Relaxed structures: R-3m CdCN2(01-12) on Pm-3m SrMnO3(100)

3 cells of CdCN2(01-12) on 2 of SrMnO3(100), with [01-1-1] along [011]; the film is strained by +1.6% and +1.1% in the plane and −1.1% along its normal. The learned potential PET-MAD placed the film on the substrate, for up to three pairs of terminations. DFT then relaxed up to 6 Å on each side of the interface, with the rest of the substrate held and the rest of the film rigid, and the same atoms of each slab alone.

The interface (21 C, 21 Cd, 24 Mn, 42 N, 72 O and 24 Sr atoms), relaxed in r2SCAN+rVV10:
204
Lattice="5.358 0 0 0 10.716 0 0 0 53.76" pbc="T T F"
O 2.679 2.677 6.691
O 0.002 5.356 6.691
O 2.679 8.035 6.691
O 0.002 10.713 6.691
Sr 2.681 0.001 6.826
Sr 0.004 2.681 6.826
Sr 2.681 5.359 6.826
Sr 0.004 8.039 6.826
Mn 0.001 -0.001 8.564
O 1.341 1.337 8.6
O 4.02 1.339 8.599
Mn 2.68 2.678 8.564
O 1.339 4.015 8.6
O 4.018 4.019 8.6
Mn 0.001 5.357 8.564
O 1.341 6.695 8.6
O 4.02 6.697 8.599
Mn 2.68 8.036 8.564
O 1.339 9.373 8.6
O 4.018 9.377 8.6
Sr 2.678 0.001 10.51
O 5.357 0 10.492
O 2.679 2.679 10.492
Sr 5.357 2.68 10.509
Sr 2.678 5.359 10.51
O 5.357 5.358 10.492
O 2.679 8.037 10.492
Sr 5.357 8.038 10.509
Mn 0 0 12.394
O 1.339 1.339 12.394
O 4.019 1.339 12.394
Mn 2.679 2.679 12.394
O 1.339 4.019 12.394
O 4.019 4.019 12.394
Mn 0 5.358 12.394
O 1.339 6.697 12.394
O 4.019 6.697 12.394
Mn 2.679 8.037 12.394
O 1.339 9.377 12.394
O 4.019 9.377 12.394
O 0 0 14.289
Sr 2.679 0 14.289
Sr 0 2.679 14.289
O 2.679 2.679 14.289
O 0 5.358 14.289
Sr 2.679 5.358 14.289
Sr 0 8.037 14.289
O 2.679 8.037 14.289
Mn 0 0 16.183
O 1.339 1.339 16.183
O 4.019 1.339 16.183
Mn 2.679 2.679 16.183
O 1.339 4.019 16.183
O 4.019 4.019 16.183
Mn 0 5.358 16.183
O 1.339 6.697 16.183
O 4.019 6.697 16.183
Mn 2.679 8.037 16.183
O 1.339 9.377 16.183
O 4.019 9.377 16.183
O 0 0 18.077
Sr 2.679 0 18.077
Sr 0 2.679 18.077
O 2.679 2.679 18.077
O 0 5.358 18.077
Sr 2.679 5.358 18.077
Sr 0 8.037 18.077
O 2.679 8.037 18.077
Mn 0 0 19.972
O 1.339 1.339 19.972
O 4.019 1.339 19.972
Mn 2.679 2.679 19.972
O 1.339 4.019 19.972
O 4.019 4.019 19.972
Mn 0 5.358 19.972
O 1.339 6.697 19.972
O 4.019 6.697 19.972
Mn 2.679 8.037 19.972
O 1.339 9.377 19.972
O 4.019 9.377 19.972
O 0 0 21.866
Sr 2.679 0 21.866
Sr 0 2.679 21.866
O 2.679 2.679 21.866
O 0 5.358 21.866
Sr 2.679 5.358 21.866
Sr 0 8.037 21.866
O 2.679 8.037 21.866
O 4.025 1.339 23.704
Mn 2.685 2.683 23.699
O 4.022 4.021 23.685
O 4.018 6.7 23.732
O 4.012 9.376 23.718
O 1.347 1.335 23.795
O 1.342 4.017 23.778
Mn 5.349 5.371 23.757
O 1.339 6.695 23.808
Mn 2.683 8.038 23.774
O 1.337 9.369 23.793
Mn 5.35 10.703 23.756
O 2.842 2.705 25.566
Sr 5.35 2.691 25.602
O 5.242 10.669 25.644
O 5.239 5.344 25.654
Sr 2.695 5.414 25.7
O 2.769 8.037 25.68
Sr 2.696 10.661 25.683
Sr 5.341 8.033 25.773
O 1.337 1.375 27.28
Mn 2.655 2.681 27.3
O 1.381 3.977 27.332
Mn 0.055 0.099 27.505
Mn 0.071 5.308 27.528
O 1.318 6.663 27.475
O 1.334 9.405 27.484
O 3.971 1.339 27.582
Mn 2.624 8.069 27.597
O 4.021 3.882 27.661
O 4.002 6.595 27.706
O 4.013 9.371 27.71
N 0.212 0.59 29.52
N 0.23 4.841 29.534
Cd 4.3 2.694 29.644
N 2.448 8.051 29.633
C 1.37 0.743 29.928
C 1.38 4.667 29.946
Cd 3.916 6.314 29.964
C 1.228 8.053 29.954
Cd 3.923 9.796 29.953
N 2.501 0.938 30.333
N 0.09 8.057 30.302
N 2.506 4.455 30.359
N 4.346 2.689 32.045
N 4.102 6.289 32.367
N 4.098 9.823 32.358
Cd 2.718 0.952 32.643
C 0.094 2.691 32.573
Cd 2.719 4.446 32.651
C 5.277 6.303 32.725
Cd 2.613 8.059 32.708
C 5.273 9.812 32.719
N 1.21 2.694 33.103
N 1.097 6.299 33.082
N 1.092 9.82 33.079
N 2.942 0.863 34.962
N 2.942 4.435 34.962
N 2.942 8.007 34.962
C 4.071 0.945 35.443
Cd 1.389 2.734 35.443
C 4.071 4.517 35.443
Cd 1.389 6.306 35.443
C 4.071 8.089 35.443
Cd 1.389 9.878 35.443
N 5.201 1.023 35.922
N 5.201 4.595 35.922
N 5.201 8.167 35.922
N 1.739 2.649 37.753
N 1.739 6.221 37.753
N 1.739 9.793 37.753
Cd 0.186 0.948 38.234
C 2.868 2.731 38.234
Cd 0.186 4.52 38.234
C 2.868 6.303 38.234
Cd 0.186 8.092 38.234
C 2.868 9.875 38.234
N 3.999 2.809 38.713
N 3.999 6.381 38.713
N 3.999 9.953 38.713
N 0.537 0.863 40.544
N 0.537 4.435 40.544
N 0.537 8.007 40.544
C 1.665 0.945 41.025
Cd 4.341 2.734 41.025
C 1.665 4.517 41.025
Cd 4.341 6.306 41.025
C 1.665 8.089 41.025
Cd 4.341 9.878 41.025
N 2.796 1.023 41.504
N 2.796 4.595 41.504
N 2.796 8.167 41.504
N 4.598 2.762 43.375
N 4.598 6.334 43.375
N 4.598 9.906 43.375
C 0.411 2.766 43.748
C 0.411 6.338 43.748
C 0.411 9.91 43.748
Cd 3.094 0.978 43.832
Cd 3.094 4.55 43.832
Cd 3.094 8.122 43.832
N 1.577 2.769 44.122
N 1.577 6.341 44.122
N 1.577 9.913 44.122
N 3.218 0.982 46.262
N 3.218 4.554 46.262
N 3.218 8.126 46.262
Cd 1.681 2.768 46.471
Cd 1.681 6.34 46.471
Cd 1.681 9.912 46.471
C 4.428 0.981 46.553
C 4.428 4.553 46.553
C 4.428 8.125 46.553
N 0.258 0.98 46.814
N 0.258 4.552 46.814
N 0.258 8.124 46.814

The strained slab of R-3m CdCN2(01-12) alone (21 C, 21 Cd and 42 N atoms), relaxed in r2SCAN+rVV10:
84
Lattice="5.358 0 0 0 10.716 0 0 0 30.24" pbc="T T F"
N 0.058 0.823 6.526
N 0.058 4.395 6.526
N 0.059 7.967 6.526
C 1.245 0.823 6.804
C 1.244 4.395 6.804
C 1.245 7.968 6.804
Cd 3.997 2.61 6.891
Cd 3.997 6.182 6.891
Cd 3.997 9.754 6.891
N 2.451 0.824 7.109
N 2.451 4.396 7.109
N 2.452 7.968 7.108
N 4.109 2.609 9.212
N 4.109 6.181 9.211
N 4.109 9.753 9.212
Cd 2.593 0.827 9.529
Cd 2.593 4.399 9.529
Cd 2.593 7.971 9.529
C 5.274 2.611 9.595
C 5.274 6.183 9.595
C 5.274 9.755 9.595
N 1.086 2.615 9.975
N 1.086 6.187 9.975
N 1.086 9.759 9.975
N 2.879 0.782 11.847
N 2.879 4.354 11.847
N 2.879 7.926 11.847
C 4.008 0.864 12.328
Cd 1.326 2.653 12.327
C 4.008 4.436 12.328
Cd 1.326 6.225 12.327
C 4.008 8.008 12.328
Cd 1.326 9.797 12.327
N 5.138 0.942 12.806
N 5.138 4.514 12.806
N 5.138 8.086 12.806
N 1.677 2.568 14.638
N 1.677 6.14 14.638
N 1.677 9.712 14.638
Cd 0.123 0.867 15.118
C 2.805 2.65 15.119
Cd 0.123 4.439 15.118
C 2.805 6.222 15.119
Cd 0.123 8.011 15.118
C 2.805 9.794 15.119
N 3.936 2.728 15.598
N 3.936 6.3 15.598
N 3.936 9.872 15.598
N 0.474 0.782 17.429
N 0.474 4.354 17.429
N 0.474 7.926 17.429
C 1.603 0.864 17.91
Cd 4.278 2.653 17.91
C 1.603 4.436 17.91
Cd 4.278 6.225 17.91
C 1.603 8.008 17.91
Cd 4.278 9.797 17.91
N 2.733 0.942 18.389
N 2.733 4.514 18.389
N 2.733 8.086 18.389
N 4.535 2.68 20.259
N 4.535 6.253 20.259
N 4.535 9.825 20.259
C 0.348 2.685 20.632
C 0.348 6.257 20.632
C 0.348 9.829 20.632
Cd 3.031 0.897 20.716
Cd 3.031 4.469 20.716
Cd 3.031 8.041 20.716
N 1.514 2.688 21.006
N 1.514 6.26 21.006
N 1.514 9.832 21.006
N 3.155 0.901 23.147
N 3.155 4.473 23.147
N 3.155 8.045 23.147
C 4.365 0.9 23.438
Cd 1.618 2.687 23.356
C 4.365 4.472 23.438
Cd 1.618 6.259 23.356
C 4.365 8.044 23.438
Cd 1.618 9.831 23.356
N 0.195 0.899 23.698
N 0.195 4.471 23.698
N 0.195 8.043 23.698

The interface (21 C, 21 Cd, 24 Mn, 42 N, 72 O and 24 Sr atoms), relaxed in r2SCAN+rVV10:
204
Lattice="5.358 0 0 0 10.716 0 0 0 53.76" pbc="T T F"
O 1.342 1.335 6.568
O 4.02 1.34 6.568
Mn 2.681 2.678 6.636
O 1.341 4.014 6.568
O 4.022 4.018 6.567
Mn 0.002 5.356 6.635
O 1.342 6.693 6.568
O 4.02 6.698 6.568
Mn 2.681 8.036 6.636
O 1.341 9.372 6.568
O 4.022 9.376 6.567
Mn 0.002 10.714 6.635
Sr 2.68 0.001 8.412
Sr 0.002 2.678 8.411
Sr 2.68 5.359 8.412
Sr 0.002 8.037 8.411
O 2.679 2.678 8.485
O 0.001 5.356 8.486
O 2.679 8.036 8.485
O 0.001 10.714 8.486
O 1.342 1.337 10.381
O 4.02 1.339 10.38
Mn 2.679 2.678 10.386
O 1.337 4.015 10.381
O 4.017 4.02 10.381
Mn 0.001 5.356 10.386
O 1.342 6.695 10.381
O 4.02 6.697 10.38
Mn 2.679 8.036 10.386
O 1.337 9.373 10.381
O 4.017 9.378 10.381
Mn 0.001 10.714 10.386
O 0 0 12.282
Sr 2.679 0 12.282
Sr 0 2.679 12.282
O 2.679 2.679 12.282
O 0 5.358 12.282
Sr 2.679 5.358 12.282
Sr 0 8.037 12.282
O 2.679 8.037 12.282
Mn 0 0 14.177
O 1.339 1.339 14.177
O 4.019 1.339 14.177
Mn 2.679 2.679 14.177
O 1.339 4.019 14.177
O 4.019 4.019 14.177
Mn 0 5.358 14.177
O 1.339 6.697 14.177
O 4.019 6.697 14.177
Mn 2.679 8.037 14.177
O 1.339 9.377 14.177
O 4.019 9.377 14.177
O 0 0 16.071
Sr 2.679 0 16.071
Sr 0 2.679 16.071
O 2.679 2.679 16.071
O 0 5.358 16.071
Sr 2.679 5.358 16.071
Sr 0 8.037 16.071
O 2.679 8.037 16.071
Mn 0 0 17.965
O 1.339 1.339 17.965
O 4.019 1.339 17.965
Mn 2.679 2.679 17.965
O 1.339 4.019 17.965
O 4.019 4.019 17.965
Mn 0 5.358 17.965
O 1.339 6.697 17.965
O 4.019 6.697 17.965
Mn 2.679 8.037 17.965
O 1.339 9.377 17.965
O 4.019 9.377 17.965
O 0 0 19.86
Sr 2.679 0 19.86
Sr 0 2.679 19.86
O 2.679 2.679 19.86
O 0 5.358 19.86
Sr 2.679 5.358 19.86
Sr 0 8.037 19.86
O 2.679 8.037 19.86
Mn 0 0 21.754
O 1.339 1.339 21.754
O 4.019 1.339 21.754
Mn 2.679 2.679 21.754
O 1.339 4.019 21.754
O 4.019 4.019 21.754
Mn 0 5.358 21.754
O 1.339 6.697 21.754
O 4.019 6.697 21.754
Mn 2.679 8.037 21.754
O 1.339 9.377 21.754
O 4.019 9.377 21.754
O 0.013 0 23.631
Sr 2.677 0 23.613
Sr 0.003 2.663 23.611
O 2.668 2.699 23.632
Sr 2.675 5.358 23.623
O 2.668 8.017 23.632
Sr 0.003 8.054 23.611
O 0.013 5.358 23.684
O 4.023 1.341 25.519
O 4.023 9.377 25.519
Mn 5.348 0.001 25.588
O 1.338 1.341 25.565
Mn 2.692 2.665 25.589
O 1.331 4.035 25.62
O 4.021 4.032 25.577
Mn 5.343 5.359 25.556
O 1.331 6.683 25.62
O 4.02 6.685 25.577
Mn 2.692 8.052 25.589
O 1.339 9.377 25.565
Sr 2.658 0.001 27.337
Sr 0.027 2.705 27.288
Sr 2.651 5.359 27.342
Sr 0.026 8.013 27.288
O 2.729 2.646 27.416
O 2.729 8.072 27.416
O 5.315 0.001 27.452
O 5.285 5.359 27.639
N 1.25 3.464 29.913
Cd 5.199 5.362 29.921
N 1.252 7.258 29.913
N 1.358 0.004 30.151
C 2.437 3.478 30.205
C 2.44 7.246 30.203
C 2.537 0.004 30.426
Cd 5.212 1.763 30.46
N 3.638 3.539 30.51
N 3.641 7.187 30.507
Cd 5.214 8.962 30.459
N 3.756 0.005 30.679
N 0.002 5.362 32.46
N 5.345 1.825 32.746
N 5.346 8.899 32.746
Cd 3.83 3.64 32.94
C 1.133 5.365 32.932
Cd 3.831 7.093 32.938
Cd 3.847 0.009 33.052
C 1.165 1.821 33.09
C 1.166 8.908 33.09
N 2.344 1.815 33.433
N 2.277 5.369 33.401
N 2.345 8.92 33.433
N 4.12 3.535 35.296
N 4.12 7.107 35.296
N 4.12 10.679 35.296
C 5.249 0.045 35.777
Cd 2.566 1.834 35.776
C 5.249 3.617 35.777
Cd 2.566 5.406 35.776
C 5.249 7.189 35.777
Cd 2.566 8.978 35.776
N 1.021 0.123 36.256
N 1.021 3.695 36.256
N 1.021 7.267 36.256
N 2.917 1.749 38.087
N 2.917 5.321 38.087
N 2.917 8.893 38.087
Cd 1.364 0.048 38.568
C 4.046 1.831 38.568
Cd 1.364 3.62 38.568
C 4.046 5.403 38.568
Cd 1.364 7.192 38.568
C 4.046 8.975 38.568
N 5.176 1.909 39.047
N 5.176 5.481 39.047
N 5.176 9.053 39.047
N 1.714 3.535 40.878
N 1.714 7.107 40.878
N 1.714 10.679 40.878
C 2.843 0.045 41.359
Cd 0.161 1.834 41.359
C 2.843 3.617 41.359
Cd 0.161 5.406 41.359
C 2.843 7.189 41.359
Cd 0.161 8.978 41.359
N 3.973 0.123 41.838
N 3.973 3.695 41.838
N 3.973 7.267 41.838
N 0.418 1.861 43.709
N 0.418 5.434 43.709
N 0.418 9.005 43.709
C 1.589 1.866 44.082
C 1.589 5.438 44.082
C 1.589 9.01 44.082
Cd 4.272 0.078 44.166
Cd 4.272 3.65 44.166
Cd 4.272 7.222 44.166
N 2.755 1.869 44.456
N 2.755 5.441 44.456
N 2.755 9.013 44.456
N 4.396 0.082 46.596
N 4.396 3.654 46.596
N 4.396 7.226 46.596
Cd 2.858 1.868 46.805
Cd 2.858 5.44 46.805
Cd 2.858 9.012 46.805
C 0.247 0.081 46.887
C 0.247 3.653 46.887
C 0.247 7.225 46.887
N 1.436 0.08 47.148
N 1.436 3.652 47.148
N 1.436 7.224 47.148
